Relaxed structures from a DFT study of interstitial H at the (110) twin boundary in MnP-type NiSi

They can include metastable forms and reference structures, such as a clean host or a free molecule. Learned potentials proposed many of the starting structures, and made any amorphous part.

A periodic cell (HNi72Si72), relaxed in r2SCAN with the first 24 atoms held:
145
Lattice="5.5689 6.1081 0 -5.5689 6.1081 0 0 0 25.0817" pbc="T T T"
Ni -0.311 5.533 0.007
Ni -0.311 11.641 0.007
Si -0.963 3.313 0.412
Si -0.963 9.421 0.412
Si -1.763 7.01 0.972
Si 3.806 7.011 0.972
Ni 0.387 1.621 1.335
Ni -2.457 4.832 1.305
Ni 3.112 4.832 1.305
Ni 0.387 7.729 1.335
Si -4.619 5.471 1.932
Si 0.95 5.47 1.932
Si -1.834 2.417 23.15
Si -1.834 8.524 23.15
Ni -2.398 4.675 23.747
Ni 3.171 4.675 23.747
Ni 0.327 1.778 23.777
Ni 0.327 7.886 23.777
Si 1.022 3.957 24.109
Si 1.022 10.065 24.109
Si -3.747 6.367 24.67
Si 1.822 6.367 24.67
Ni -3.096 8.587 25.075
Ni 2.473 8.587 25.075
Si 1.888 3.084 2.235
Si 1.889 9.192 2.236
Ni -0.349 3.764 2.729
Ni -0.346 9.871 2.73
Ni -3.114 6.903 2.86
Ni 2.455 6.903 2.862
Si -0.906 1.538 3.268
Si -0.906 7.645 3.269
Si -1.854 5.171 3.63
Si 3.721 5.172 3.626
Ni -2.442 2.947 4.192
Ni -5.224 5.928 4.16
Ni 0.343 5.927 4.16
Ni -2.44 9.055 4.191
Si 0.944 3.669 4.639
Si 0.943 9.781 4.647
Si -3.712 7.349 5.084
Si 1.855 7.35 5.085
Ni -0.343 1.975 5.524
Ni -0.341 8.081 5.526
Ni -3.125 5.094 5.576
Ni 2.449 5.094 5.562
Si -0.93 5.812 6.063
Si 4.645 5.812 6.068
Si -1.858 9.483 6.45
Si -1.867 3.372 6.452
Ni 0.334 4.091 6.933
Ni 0.337 10.202 6.949
Ni -2.446 7.208 6.998
Ni 3.125 7.211 6.997
Si 0.923 1.832 7.434
Si 0.926 7.945 7.437
Si 1.854 5.496 7.845
Si -3.729 5.512 7.883
Ni 2.44 3.251 8.35
Ni -0.352 6.234 8.326
Ni 5.223 6.235 8.336
Ni 2.436 9.365 8.368
Si -0.944 4.007 8.865
Si -0.939 10.122 8.889
Si -1.885 7.647 9.26
Si 3.703 7.654 9.257
Ni 0.333 2.283 9.657
Ni 0.322 8.4 9.666
Ni -2.44 5.42 9.8
Ni 3.126 5.421 9.795
Si 0.957 6.17 10.185
Si -4.678 6.101 10.298
Si 1.862 3.671 10.579
Si 1.826 9.83 10.609
Ni -0.35 4.371 11.158
Ni -3.174 7.558 11.204
Ni 2.415 7.595 11.188
Ni -0.336 10.462 11.234
Si -0.997 2.183 11.562
Si -1.019 8.279 11.563
H 0.731 5.38 11.753
Si -1.862 5.878 12.14
Si 3.731 5.879 12.13
Ni 3.081 3.645 12.528
Ni -2.466 3.655 12.527
Ni 0.306 0.583 12.552
Ni 0.311 6.698 12.576
Si 0.968 2.792 12.989
Si 0.972 8.926 12.961
Si -3.814 5.209 13.532
Si 1.801 5.211 13.6
Ni -0.373 4.488 13.912
Ni -3.114 7.38 13.859
Ni 2.458 7.396 13.852
Ni -0.391 10.602 13.887
Si -0.957 6.743 14.49
Si 4.615 6.752 14.482
Si -1.888 3.029 14.784
Si -1.895 9.139 14.783
Ni 0.35 2.345 15.293
Ni 0.343 8.458 15.28
Ni -2.46 5.314 15.421
Ni 3.129 5.323 15.453
Si 0.907 4.572 15.849
Si 0.901 10.683 15.828
Si -3.719 7.046 16.194
Si 1.846 7.056 16.189
Ni -0.348 6.296 16.719
Ni 5.224 6.297 16.721
Ni 2.439 9.275 16.747
Ni 2.446 3.162 16.756
Si -0.944 2.447 17.203
Si -0.938 8.553 17.202
Si -1.86 4.874 17.645
Si 3.718 4.87 17.658
Ni 0.341 4.145 18.093
Ni -2.446 7.134 18.134
Ni 3.121 7.133 18.131
Ni 0.344 10.253 18.087
Si -4.645 6.417 18.627
Si 0.924 6.417 18.626
Si 1.862 2.745 19.018
Si 1.862 8.854 19.014
Ni -0.337 2.029 19.505
Ni -0.336 8.138 19.506
Ni -3.126 5.019 19.557
Ni 2.443 5.019 19.559
Si -0.929 4.288 20
Si -0.925 10.396 20
Si -1.842 6.719 20.435
Si 3.727 6.719 20.435
Ni -2.44 2.866 20.921
Ni -5.225 5.997 20.89
Ni 0.344 5.996 20.889
Ni -2.439 8.975 20.923
Si 0.933 2.114 21.45
Si 0.933 8.222 21.449
Si -3.69 4.587 21.812
Si 1.879 4.588 21.813
Ni -0.329 3.846 22.222
Ni -0.328 9.954 22.222
Ni -3.132 6.815 22.351
Ni 2.437 6.816 22.351
Si -0.895 6.137 22.846
Si 4.673 6.137 22.846

A periodic cell (HNi72Si72), relaxed in r2SCAN with the first 24 atoms held:
145
Lattice="5.5689 6.1081 0 -5.5689 6.1081 0 0 0 25.0817" pbc="T T T"
Ni -0.311 5.533 0.007
Ni -0.311 11.641 0.007
Si -0.963 3.313 0.412
Si -0.963 9.421 0.412
Si -1.763 7.01 0.972
Si 3.806 7.011 0.972
Ni 0.387 1.621 1.335
Ni -2.457 4.832 1.305
Ni 3.112 4.832 1.305
Ni 0.387 7.729 1.335
Si -4.619 5.471 1.932
Si 0.95 5.47 1.932
Si -1.834 2.417 23.15
Si -1.834 8.524 23.15
Ni -2.398 4.675 23.747
Ni 3.171 4.675 23.747
Ni 0.327 1.778 23.777
Ni 0.327 7.886 23.777
Si 1.022 3.957 24.109
Si 1.022 10.065 24.109
Si -3.747 6.367 24.67
Si 1.822 6.367 24.67
Ni -3.096 8.587 25.075
Ni 2.473 8.587 25.075
Si 1.889 3.083 2.238
Si 1.889 9.191 2.238
Ni -0.347 3.761 2.732
Ni -0.347 9.869 2.732
Ni -3.113 6.9 2.861
Ni 2.456 6.9 2.861
Si -0.905 1.534 3.271
Si -0.905 7.642 3.271
Si -1.853 5.167 3.634
Si 3.716 5.167 3.633
Ni -2.442 2.941 4.195
Ni -5.225 5.921 4.161
Ni 0.343 5.921 4.162
Ni -2.442 9.05 4.195
Si 0.941 3.664 4.649
Si 0.941 9.773 4.649
Si -3.712 7.34 5.086
Si 1.856 7.34 5.086
Ni -0.342 1.965 5.529
Ni -0.342 8.073 5.529
Ni -3.123 5.083 5.579
Ni 2.446 5.083 5.578
Si -0.925 5.799 6.07
Si 4.644 5.799 6.069
Si -1.864 3.361 6.459
Si -1.863 9.47 6.459
Ni 0.336 10.186 6.949
Ni 0.334 4.077 6.951
Ni -2.446 7.197 6.999
Ni 3.123 7.197 6.998
Si 0.925 1.819 7.441
Si 0.923 7.929 7.443
Si -3.728 5.496 7.881
Si 1.838 5.497 7.876
Ni -0.347 6.218 8.334
Ni 5.225 6.217 8.333
Ni 2.438 3.239 8.368
Ni 2.438 9.347 8.369
Si -0.933 3.995 8.898
Si -0.932 10.099 8.893
Si -1.883 7.626 9.257
Si 3.689 7.627 9.253
Ni 0.328 2.262 9.666
Ni 0.326 8.366 9.669
Ni -2.441 5.398 9.801
Ni 3.13 5.399 9.788
Si -4.678 6.077 10.292
Si 0.893 6.077 10.291
Si 1.833 3.694 10.601
Si 1.832 9.798 10.6
Ni -0.326 4.329 11.235
Ni -3.18 7.546 11.193
Ni 2.398 7.54 11.193
Ni -0.327 10.431 11.231
Si -1.025 2.154 11.547
Si -1.032 8.257 11.553
Si 3.74 5.842 12.091
Si -1.826 5.853 12.117
Ni 0.302 0.572 12.537
Ni -2.479 3.631 12.524
Ni 3.097 3.636 12.531
Ni 0.307 6.69 12.533
Si 0.961 2.805 12.94
Si 0.951 8.915 12.932
Si -3.796 5.212 13.518
Si 1.763 5.22 13.5
Ni -3.11 7.385 13.825
Ni -0.381 4.5 13.874
Ni 2.422 7.412 13.859
Ni -0.378 10.592 13.884
Si 4.567 6.88 14.373
Si -0.937 6.756 14.461
Si -1.904 3.072 14.785
Si -1.903 9.112 14.768
Ni 0.348 2.349 15.274
Ni 0.346 8.472 15.28
Ni -2.427 5.333 15.414
Ni 3.098 5.348 15.4
H 4.756 5.291 15.357
Si 0.895 4.582 15.813
Si 1.001 10.664 15.838
Si -3.707 7.061 16.169
Si 1.838 7.062 16.197
Ni 2.442 3.181 16.732
Ni -0.343 6.31 16.709
Ni 5.232 6.293 16.702
Ni 2.469 9.262 16.766
Si -0.922 2.446 17.203
Si -0.947 8.568 17.193
Si -1.843 4.884 17.646
Si 3.697 4.877 17.665
Ni 0.351 4.154 18.08
Ni -2.449 7.141 18.121
Ni 3.129 7.136 18.127
Ni 0.343 10.261 18.076
Si -4.642 6.424 18.62
Si 0.924 6.423 18.623
Si 1.867 2.755 19.008
Si 1.862 8.857 19.018
Ni -0.332 2.035 19.504
Ni -3.123 5.024 19.55
Ni -0.337 8.144 19.499
Ni 2.441 5.03 19.565
Si -0.923 4.293 19.994
Si -0.924 10.4 19.997
Si -1.842 6.724 20.43
Si 3.731 6.728 20.435
Ni -2.437 2.874 20.921
Ni -5.223 6.001 20.884
Ni 0.344 6.002 20.887
Ni -2.438 8.979 20.919
Si 0.935 2.118 21.449
Si 0.934 8.226 21.448
Si -3.69 4.591 21.81
Si 1.878 4.59 21.814
Ni -0.329 3.849 22.22
Ni -0.329 9.957 22.22
Ni -3.131 6.817 22.348
Ni 2.437 6.817 22.349
Si -0.896 6.138 22.845
Si 4.674 6.138 22.844

A periodic cell (HNi72Si72), relaxed in r2SCAN with the first 24 atoms held:
145
Lattice="5.5689 6.1081 0 -5.5689 6.1081 0 0 0 25.0817" pbc="T T T"
Ni -0.311 5.533 0.007
Ni -0.311 11.641 0.007
Si -0.963 3.313 0.412
Si -0.963 9.421 0.412
Si -1.763 7.01 0.972
Si 3.806 7.011 0.972
Ni 0.387 1.621 1.335
Ni -2.457 4.832 1.305
Ni 3.112 4.832 1.305
Ni 0.387 7.729 1.335
Si -4.619 5.471 1.932
Si 0.95 5.47 1.932
Si -1.834 2.417 23.15
Si -1.834 8.524 23.15
Ni -2.398 4.675 23.747
Ni 3.171 4.675 23.747
Ni 0.327 1.778 23.777
Ni 0.327 7.886 23.777
Si 1.022 3.957 24.109
Si 1.022 10.065 24.109
Si -3.747 6.367 24.67
Si 1.822 6.367 24.67
Ni -3.096 8.587 25.075
Ni 2.473 8.587 25.075
Si 1.89 3.083 2.238
Si 1.89 9.191 2.238
Ni -0.345 3.761 2.733
Ni -0.346 9.87 2.732
Ni -3.111 6.901 2.862
Ni 2.457 6.901 2.861
Si -0.904 1.534 3.271
Si -0.903 7.643 3.271
Si -1.85 5.169 3.633
Si 3.718 5.169 3.633
Ni -2.439 2.943 4.195
Ni -5.223 5.923 4.161
Ni 0.347 5.924 4.162
Ni -2.438 9.052 4.195
Si 0.946 3.667 4.649
Si 0.945 9.775 4.648
Si -3.709 7.343 5.086
Si 1.86 7.343 5.086
Ni -0.338 1.968 5.528
Ni -0.338 8.075 5.529
Ni -3.118 5.086 5.577
Ni 2.45 5.086 5.579
Si -0.92 5.803 6.07
Si 4.648 5.803 6.069
Si -1.857 3.366 6.457
Si -1.857 9.474 6.458
Ni 0.341 4.083 6.949
Ni 0.341 10.191 6.947
Ni -2.44 7.201 6.998
Ni 3.129 7.201 6.999
Si 0.93 1.825 7.441
Si 0.93 7.933 7.442
Si -3.723 5.501 7.878
Si 1.846 5.502 7.88
Ni -0.339 6.224 8.334
Ni 5.231 6.223 8.333
Ni 2.444 3.244 8.367
Ni 2.445 9.352 8.365
Si -0.926 3.998 8.894
Si -0.925 10.105 8.892
Si -1.876 7.633 9.255
Si 3.696 7.633 9.256
Ni 0.334 2.265 9.668
Ni 0.335 8.373 9.669
Ni -2.43 5.409 9.793
Ni 3.14 5.404 9.794
Si -4.669 6.084 10.293
Si 0.903 6.085 10.294
Si 1.839 3.7 10.597
Si 1.848 9.808 10.589
Ni -0.32 4.336 11.223
Ni -3.171 7.549 11.195
Ni 2.407 7.549 11.193
Ni -0.314 10.434 11.227
Si -1.031 8.259 11.55
Si -1.014 2.158 11.557
Si -1.816 5.859 12.116
Si 3.764 5.854 12.099
Ni 0.316 0.584 12.544
Ni -2.462 3.641 12.522
Ni 3.107 3.643 12.521
Ni 0.32 6.707 12.542
Si 0.979 2.81 12.934
Si 0.953 8.939 12.881
Si -3.797 5.21 13.515
Si 1.798 5.241 13.506
Ni -0.347 4.53 13.847
Ni -3.108 7.392 13.844
Ni 2.471 7.434 13.834
Ni -0.377 10.603 13.878
Si -0.955 6.755 14.463
Si 4.629 6.756 14.47
Si -1.78 3.069 14.747
Si -1.894 9.149 14.775
H 1.998 8.437 15.16
Ni 0.38 2.349 15.266
Ni 0.341 8.447 15.299
Ni -2.449 5.314 15.404
Ni 3.116 5.342 15.411
Si 0.907 4.565 15.8
Si 0.897 10.716 15.816
Si -3.706 7.046 16.186
Si 1.79 6.941 16.291
Ni 2.444 3.169 16.739
Ni -0.364 6.287 16.712
Ni 5.224 6.305 16.715
Ni 2.445 9.271 16.719
Si -0.935 2.442 17.184
Si -0.952 8.554 17.209
Si -1.87 4.869 17.639
Si 3.715 4.877 17.639
Ni 0.334 4.141 18.071
Ni -2.449 7.134 18.134
Ni 3.118 7.144 18.131
Ni 0.344 10.251 18.069
Si -4.646 6.418 18.623
Si 0.898 6.409 18.652
Si 1.859 2.751 19.008
Si 1.858 8.861 19.008
Ni -0.34 2.03 19.498
Ni -0.341 8.144 19.511
Ni -3.127 5.02 19.552
Ni 2.443 5.02 19.552
Si -0.926 4.288 19.992
Si -0.925 10.4 19.991
Si -1.846 6.72 20.437
Si 3.727 6.719 20.434
Ni -2.44 2.868 20.916
Ni -5.225 5.999 20.886
Ni 0.34 5.997 20.896
Ni -2.441 8.978 20.917
Si 0.931 2.116 21.445
Si 0.934 8.224 21.452
Si -3.69 4.589 21.81
Si 1.88 4.588 21.812
Ni -0.33 3.847 22.218
Ni -0.33 9.956 22.218
Ni -3.135 6.818 22.351
Ni 2.437 6.816 22.351
Si -0.899 6.138 22.849
Si 4.674 6.137 22.845

A periodic cell (HNi72Si72), relaxed in r2SCAN with the first 24 atoms held:
145
Lattice="5.5689 6.1081 0 -5.5689 6.1081 0 0 0 25.0817" pbc="T T T"
Ni -0.311 5.533 0.007
Ni -0.311 11.641 0.007
Si -0.963 3.313 0.412
Si -0.963 9.421 0.412
Si -1.763 7.01 0.972
Si 3.806 7.011 0.972
Ni 0.387 1.621 1.335
Ni -2.457 4.832 1.305
Ni 3.112 4.832 1.305
Ni 0.387 7.729 1.335
Si -4.619 5.471 1.932
Si 0.95 5.47 1.932
Si -1.834 2.417 23.15
Si -1.834 8.524 23.15
Ni -2.398 4.675 23.747
Ni 3.171 4.675 23.747
Ni 0.327 1.778 23.777
Ni 0.327 7.886 23.777
Si 1.022 3.957 24.109
Si 1.022 10.065 24.109
Si -3.747 6.367 24.67
Si 1.822 6.367 24.67
Ni -3.096 8.587 25.075
Ni 2.473 8.587 25.075
Si 1.889 3.083 2.237
Si 1.889 9.192 2.237
Ni -0.346 3.763 2.731
Ni -0.346 9.871 2.731
Ni -3.112 6.902 2.861
Ni 2.456 6.902 2.86
Si -0.905 1.537 3.27
Si -0.905 7.645 3.27
Si -1.85 5.171 3.632
Si 3.719 5.171 3.632
Ni -2.439 2.946 4.194
Ni -5.223 5.927 4.16
Ni 0.346 5.926 4.161
Ni -2.439 9.054 4.193
Si 0.946 3.67 4.646
Si 0.945 9.779 4.646
Si -3.711 7.348 5.085
Si 1.859 7.347 5.084
Ni -0.34 1.973 5.527
Ni -0.338 8.08 5.526
Ni -3.12 5.092 5.575
Ni 2.45 5.091 5.575
Si -0.923 5.809 6.067
Si 4.647 5.809 6.068
Si -1.86 3.372 6.456
Si -1.855 9.48 6.453
Ni 0.339 4.09 6.944
Ni 0.341 10.198 6.946
Ni -2.442 7.207 6.997
Ni 3.129 7.208 6.995
Si 0.928 1.831 7.437
Si 0.93 7.941 7.438
Si -3.725 5.509 7.878
Si 1.844 5.51 7.874
Ni -0.34 6.231 8.331
Ni 5.229 6.231 8.332
Ni 2.444 3.252 8.356
Ni 2.442 9.361 8.366
Si -0.933 4.006 8.885
Si -0.927 10.115 8.89
Si -1.875 7.643 9.254
Si 3.694 7.644 9.253
Ni 0.332 2.276 9.659
Ni 0.332 8.382 9.662
Ni -2.435 5.414 9.794
Ni 3.142 5.422 9.788
Si -4.671 6.095 10.293
Si 0.9 6.099 10.29
Si 1.849 3.719 10.568
Si 1.833 9.814 10.597
Ni -0.324 4.346 11.211
Ni -3.172 7.566 11.19
Ni 2.401 7.554 11.194
Ni -0.324 10.452 11.225
Si -1.023 2.16 11.553
Si -1.014 8.269 11.552
Si -1.823 5.861 12.106
Si 3.745 5.864 12.117
Ni -2.473 3.632 12.514
Ni 3.112 3.65 12.522
Ni 0.307 6.688 12.543
Ni 0.311 0.584 12.553
Si 0.983 2.889 12.817
Si 0.952 8.916 12.945
Si -3.787 5.188 13.505
Si 1.771 5.221 13.531
Ni -3.1 7.407 13.815
Ni -0.377 4.475 13.866
Ni 2.428 7.4 13.854
Ni -0.383 10.617 13.882
H 0.84 1.28 14.104
Si -0.941 6.744 14.471
Si 4.538 6.734 14.496
Si -1.9 3.035 14.772
Si -1.883 9.145 14.78
Ni 0.337 2.334 15.306
Ni 0.344 8.464 15.278
Ni -2.456 5.328 15.404
Ni 3.09 5.304 15.438
Si 0.891 4.57 15.819
Si 0.909 10.697 15.812
Si -3.705 7.04 16.236
Si 1.835 7.051 16.192
Ni 2.436 3.159 16.743
Ni -0.354 6.298 16.712
Ni 5.218 6.294 16.718
Ni 2.438 9.277 16.74
Si -0.955 2.447 17.21
Si -0.943 8.554 17.198
Si -1.865 4.88 17.637
Si 3.706 4.869 17.649
Ni 0.335 4.147 18.081
Ni 3.114 7.133 18.13
Ni 0.339 10.255 18.075
Ni -2.442 7.144 18.155
Si -4.651 6.416 18.632
Si 0.915 6.418 18.623
Si 1.855 2.756 19.016
Si 1.858 8.858 19.01
Ni -0.341 2.032 19.505
Ni -0.338 8.142 19.506
Ni -3.126 5.02 19.555
Ni 2.44 5.023 19.556
Si -0.928 4.29 19.995
Si -0.928 10.398 19.994
Si -1.84 6.719 20.441
Si 3.724 6.721 20.434
Ni -2.441 2.869 20.919
Ni -5.227 5.998 20.889
Ni 0.343 5.997 20.888
Ni -2.441 8.977 20.92
Si 0.932 2.115 21.449
Si 0.933 8.224 21.448
Si -3.691 4.589 21.812
Si 1.878 4.588 21.812
Ni -0.33 3.847 22.221
Ni -0.33 9.954 22.219
Ni -3.133 6.817 22.353
Ni 2.436 6.816 22.35
Si -0.895 6.137 22.846
Si 4.673 6.137 22.846

A periodic cell (HNi72Si72), relaxed in r2SCAN with the first 24 atoms held:
145
Lattice="5.5689 6.1081 0 -5.5689 6.1081 0 0 0 25.0817" pbc="T T T"
Ni -0.311 5.533 0.007
Ni -0.311 11.641 0.007
Si -0.963 3.313 0.412
Si -0.963 9.421 0.412
Si -1.763 7.01 0.972
Si 3.806 7.011 0.972
Ni 0.387 1.621 1.335
Ni -2.457 4.832 1.305
Ni 3.112 4.832 1.305
Ni 0.387 7.729 1.335
Si -4.619 5.471 1.932
Si 0.95 5.47 1.932
Si -1.834 2.417 23.15
Si -1.834 8.524 23.15
Ni -2.398 4.675 23.747
Ni 3.171 4.675 23.747
Ni 0.327 1.778 23.777
Ni 0.327 7.886 23.777
Si 1.022 3.957 24.109
Si 1.022 10.065 24.109
Si -3.747 6.367 24.67
Si 1.822 6.367 24.67
Ni -3.096 8.587 25.075
Ni 2.473 8.587 25.075
Si 1.89 3.083 2.237
Si 1.889 9.191 2.236
Ni -0.346 3.761 2.73
Ni -0.347 9.87 2.73
Ni -3.112 6.901 2.86
Ni 2.456 6.901 2.86
Si -0.905 1.535 3.269
Si -0.904 7.643 3.27
Si -1.851 5.168 3.631
Si 3.717 5.168 3.631
Ni -2.44 2.943 4.193
Ni -5.224 5.923 4.16
Ni 0.346 5.924 4.159
Ni -2.44 9.051 4.194
Si 0.943 3.667 4.646
Si 0.943 9.774 4.645
Si -3.712 7.343 5.083
Si 1.859 7.343 5.084
Ni -0.34 1.967 5.526
Ni -0.34 8.075 5.528
Ni -3.121 5.086 5.573
Ni 2.448 5.086 5.575
Si -0.923 5.802 6.065
Si 4.645 5.803 6.066
Si -1.858 3.366 6.453
Si -1.86 9.474 6.455
Ni 0.339 4.082 6.944
Ni 0.338 10.191 6.942
Ni -2.443 7.201 6.992
Ni 3.126 7.201 6.996
Si 0.928 1.825 7.438
Si 0.927 7.935 7.441
Si -3.727 5.502 7.871
Si 1.842 5.502 7.874
Ni -0.343 6.224 8.325
Ni 5.227 6.222 8.329
Ni 2.441 3.245 8.363
Ni 2.442 9.353 8.358
Si -0.927 3.999 8.89
Si -0.931 10.104 8.886
Si -1.88 7.633 9.248
Si 3.696 7.635 9.25
Ni 0.332 2.268 9.663
Ni 0.328 8.374 9.67
Ni -2.434 5.409 9.784
Ni 3.133 5.404 9.791
Si -4.673 6.084 10.285
Si 0.897 6.079 10.279
Si 1.837 3.695 10.598
Si 1.847 9.813 10.577
Ni -0.321 4.335 11.226
Ni -3.175 7.544 11.19
Ni 2.396 7.554 11.174
Ni -0.324 10.435 11.219
Si -1.015 2.151 11.555
Si -1.039 8.251 11.551
Si -1.83 5.849 12.113
Si 3.753 5.846 12.101
Ni 0.316 0.567 12.532
Ni -2.461 3.636 12.516
Ni 3.096 3.627 12.523
Ni 0.309 6.68 12.515
Si 0.954 8.922 12.844
Si 0.964 2.794 12.946
Si -3.807 5.192 13.51
Si 1.776 5.208 13.504
Ni 2.543 7.371 13.734
Ni -3.113 7.378 13.841
Ni -0.367 4.508 13.867
Ni -0.381 10.579 13.873
Si 4.666 6.736 14.477
Si -0.952 6.755 14.458
H 1.625 8.402 14.499
Si -1.818 3.03 14.781
Si -1.918 9.147 14.78
Ni 0.377 2.353 15.284
Ni -2.453 5.303 15.392
Ni 3.108 5.355 15.404
Ni 0.296 8.474 15.365
Si 0.91 4.591 15.809
Si 0.908 10.702 15.824
Si -3.701 7.043 16.187
Si 1.832 7.03 16.256
Ni 2.429 3.177 16.747
Ni -0.355 6.301 16.706
Ni 5.229 6.305 16.719
Ni 2.448 9.273 16.752
Si -0.937 2.45 17.198
Si -0.98 8.57 17.243
Si -1.864 4.883 17.636
Si 3.704 4.89 17.636
Ni 0.338 4.153 18.075
Ni -2.455 7.136 18.146
Ni 0.339 10.261 18.081
Ni 3.126 7.148 18.152
Si -4.649 6.423 18.627
Si 0.909 6.419 18.638
Si 1.854 2.758 19.015
Si 1.855 8.865 19.017
Ni -0.339 2.036 19.506
Ni -0.342 8.146 19.515
Ni -3.127 5.024 19.553
Ni 2.443 5.027 19.556
Si -0.928 4.293 19.991
Si -0.93 10.403 19.996
Si -1.844 6.721 20.441
Si 3.728 6.722 20.442
Ni -2.44 2.872 20.919
Ni -5.225 6 20.888
Ni 0.342 6 20.891
Ni -2.442 8.98 20.922
Si 0.932 2.118 21.45
Si 0.935 8.226 21.454
Si -3.691 4.59 21.812
Si 1.877 4.591 21.813
Ni -0.33 3.849 22.219
Ni -0.33 9.957 22.221
Ni -3.134 6.818 22.352
Ni 2.436 6.817 22.354
Si -0.897 6.138 22.848
Si 4.673 6.138 22.846

A periodic cell (HNi72Si72), relaxed in r2SCAN with the first 24 atoms held:
145
Lattice="5.5689 6.1081 0 -5.5689 6.1081 0 0 0 25.0817" pbc="T T T"
Ni -0.311 5.533 0.007
Ni -0.311 11.641 0.007
Si -0.963 3.313 0.412
Si -0.963 9.421 0.412
Si -1.763 7.01 0.972
Si 3.806 7.011 0.972
Ni 0.387 1.621 1.335
Ni -2.457 4.832 1.305
Ni 3.112 4.832 1.305
Ni 0.387 7.729 1.335
Si -4.619 5.471 1.932
Si 0.95 5.47 1.932
Si -1.834 2.417 23.15
Si -1.834 8.524 23.15
Ni -2.398 4.675 23.747
Ni 3.171 4.675 23.747
Ni 0.327 1.778 23.777
Ni 0.327 7.886 23.777
Si 1.022 3.957 24.109
Si 1.022 10.065 24.109
Si -3.747 6.367 24.67
Si 1.822 6.367 24.67
Ni -3.096 8.587 25.075
Ni 2.473 8.587 25.075
Si 1.891 3.082 2.237
Si 1.891 9.19 2.237
Ni -0.344 3.759 2.731
Ni -0.345 9.868 2.731
Ni -3.111 6.899 2.86
Ni 2.458 6.9 2.861
Si -0.903 1.533 3.27
Si -0.902 7.641 3.27
Si -1.849 5.166 3.63
Si 3.718 5.166 3.631
Ni -2.438 2.941 4.194
Ni -5.222 5.92 4.159
Ni 0.348 5.92 4.16
Ni -2.438 9.048 4.194
Si 0.946 3.664 4.647
Si 0.946 9.771 4.646
Si -3.709 7.339 5.082
Si 1.862 7.339 5.086
Ni -0.337 1.964 5.527
Ni -0.336 8.072 5.527
Ni -3.117 5.082 5.573
Ni 2.451 5.082 5.577
Si -0.917 5.796 6.066
Si 4.647 5.798 6.063
Si -1.858 3.361 6.458
Si -1.857 9.469 6.456
Ni 0.344 4.078 6.948
Ni 0.341 10.186 6.946
Ni -2.436 7.195 6.991
Ni 3.13 7.197 6.999
Si 0.934 1.821 7.435
Si 0.934 7.929 7.44
Si -3.72 5.494 7.867
Si 1.854 5.493 7.881
Ni -0.328 6.211 8.328
Ni 5.225 6.219 8.318
Ni 2.45 3.235 8.366
Ni 2.446 9.348 8.373
Si -0.923 3.987 8.89
Si -0.921 10.101 8.896
Si -1.847 7.628 9.231
Si 3.696 7.626 9.258
Ni 0.338 2.253 9.661
Ni 0.343 8.367 9.668
Ni -2.43 5.397 9.786
Ni 3.141 5.398 9.798
Si -4.687 6.076 10.259
Si 0.907 6.079 10.299
Si 1.849 3.687 10.599
Si 1.834 9.811 10.607
Ni -3.142 7.543 11.136
Ni -0.296 4.299 11.224
Ni 2.408 7.549 11.201
Ni -0.323 10.446 11.237
Si -1.013 2.144 11.554
Si -1.011 8.271 11.553
Si -1.738 5.817 12.062
Si 3.743 5.846 12.123
Ni 3.082 3.627 12.536
Ni -2.464 3.651 12.53
H -3.622 6.651 12.463
Ni 0.313 0.581 12.564
Ni 0.321 6.706 12.554
Si 0.957 8.921 12.942
Si 0.92 2.88 12.981
Si 1.779 5.239 13.537
Si -3.786 5.15 13.605
Ni -0.392 4.541 13.904
Ni 2.463 7.416 13.854
Ni -3.163 7.451 13.916
Ni -0.382 10.622 13.891
Si -0.976 6.783 14.466
Si 4.615 6.768 14.49
Si -1.887 3.057 14.793
Si -1.887 9.171 14.793
Ni 0.339 2.376 15.291
Ni 0.341 8.476 15.278
Ni 3.115 5.345 15.43
Ni -2.462 5.354 15.438
Si 0.909 4.602 15.833
Si 0.886 10.698 15.858
Si -3.743 7.071 16.219
Si 1.845 7.076 16.186
Ni -0.352 6.317 16.711
Ni 5.212 6.317 16.729
Ni 2.437 3.186 16.751
Ni 2.436 9.293 16.755
Si -0.95 2.466 17.208
Si -0.945 8.57 17.203
Si -1.857 4.892 17.651
Si 3.706 4.889 17.652
Ni 0.339 4.162 18.087
Ni -2.45 7.152 18.139
Ni 3.115 7.15 18.134
Ni 0.335 10.267 18.099
Si -4.649 6.431 18.634
Si 0.918 6.432 18.621
Si 1.856 2.762 19.017
Si 1.857 8.867 19.019
Ni -0.342 2.042 19.51
Ni -0.341 8.15 19.508
Ni -3.129 5.03 19.56
Ni 2.436 5.033 19.557
Si -0.931 4.299 19.999
Si -0.936 10.407 20.003
Si -1.843 6.728 20.437
Si 3.724 6.729 20.436
Ni -2.441 2.876 20.923
Ni -5.229 6.004 20.891
Ni 0.342 6.005 20.887
Ni -2.443 8.982 20.922
Si 0.932 2.12 21.452
Si 0.932 8.229 21.451
Si -3.694 4.593 21.814
Si 1.875 4.594 21.813
Ni -0.331 3.851 22.221
Ni -0.332 9.958 22.223
Ni -3.134 6.819 22.352
Ni 2.434 6.82 22.351
Si -0.897 6.139 22.846
Si 4.67 6.14 22.847
